Cd3AsBr3 (Pm)

Cd3AsBr3 was built from Zn3AsCl3 (Pm; itself a constructed crystal) by replacing Cl by Br, then replacing Zn by Cd.

Structure relaxed by r2SCAN in our DFT code. Also run on that structure: the hybrid HSE06 (VASP). Relaxed separately: PBEsol (our DFT code) and OFR2 (VASP).

Computing times, on virtual CPUs of a shared AMD EPYC server
Method | k-points | One run
r2SCAN (our DFT code) | 4×7×4 | 86 s on 1 CPU
PBEsol (our DFT code) | 4×7×4 | 62 s on 1 CPU
r2SCAN+D3(BJ) (VASP) | 4×7×4 | not given
OFR2 (VASP) | 4×7×4 | not given
HSE06 (VASP) | 2×4×2 | not given
DD-RSH-CAM (our DFT code) | 2×4×2 | 82 s on 1 CPU
One run is the wall time to compute the 7-atom cell from scratch, at fixed geometry with those k-points, plus any analysis of its bands, orbitals and charges, which differs between methods. One run of DD-RSH-CAM (our DFT code) leaves out the run for its permittivity.

The formation energy's elemental references include the Br2 molecule. OFR2 is an orbital-free form of r2SCAN, made for metals, which takes the density's Laplacian in place of the kinetic energy density. OFR2 typically makes a semiconductor's gap 1.0 eV too narrow.

Property | r2SCAN | HSE06 | PBEsol | OFR2
Band gap (eV) | 1.18 | 1.62 | 0.69 | 1.02
Formation energy (eV/atom) | −0.807 | n/a | −0.633 | −0.731
Volume per atom (Å³) | 34.37 | n/a | 33.66 | 31.64
Bulk modulus (GPa) | n/a | n/a | 15 | n/a
Harmonic-mean electron mass (m_e) | 0.180 | n/a | 0.136 | 0.159
Harmonic-mean hole mass (m_e) | 0.29 | n/a | 0.22 | 0.26
Shear modulus (GPa) | n/a | n/a | 6 | n/a

In r2SCAN the gap is direct; the valence edge is mainly As p. The hybrid DD-RSH-CAM in our DFT code disagrees on the band gap, giving 2.32 eV. r2SCAN+D3(BJ) in our DFT code has no result, as it relaxes the crystal to another structure. The machine-learned potential PET-OMAD-S+D3(BJ) has no result, as it relaxes the crystal to another structure.

At 0 K, r2SCAN finds a vibration that is very soft or unstable.

The crystal is monoclinic (Pm). Its primitive cell in extended XYZ format, in Å:
7
Lattice="7.2074 0 -0.1687 0 4.505 0 -0.3122 0 7.4177" pbc="T T T"
Br 6.258 0 2.376
Br 5.798 2.252 6.208
Br 2.822 2.252 3.207
Cd 0.085 0 0.113
Cd 3.694 0 1.792
Cd 2.957 2.252 5.961
As 2.251 0 6.929